Relaxed crystal structures

UTcIr2 (P4/mmm), relaxed in r2SCAN:
{"group": "P4/mmm", "cell": {"a": 3.973, "c": 4.093}, "sites": [["U", "1a", 0, 0, 0], ["Tc", "1c", 0.5, 0.5, 0], ["Ir", "2e", 0, 0.5, 0.5]]}

FePd2Pt2 (I4/mmm), relaxed in r2SCAN:
{"group": "I4/mmm", "cell": {"a": 2.738, "c": 19.484}, "sites": [["Fe", "2a", 0, 0, 0], ["Pd", "4e", 0, 0, 0.1981], ["Pt", "4e", 0, 0, 0.4073]]}

FePd2Pt2 (C2/m), relaxed in r2SCAN:
{"group": "C2/m", "cell": {"a": 8.72, "b": 3.904, "c": 6.168, "beta": 135.7}, "sites": [["Fe", "2a", 0, 0, 0], ["Pd", "4i", 0.3961, 0, 0.1973], ["Pt", "4i", 0.2043, 0, 0.6015]]}
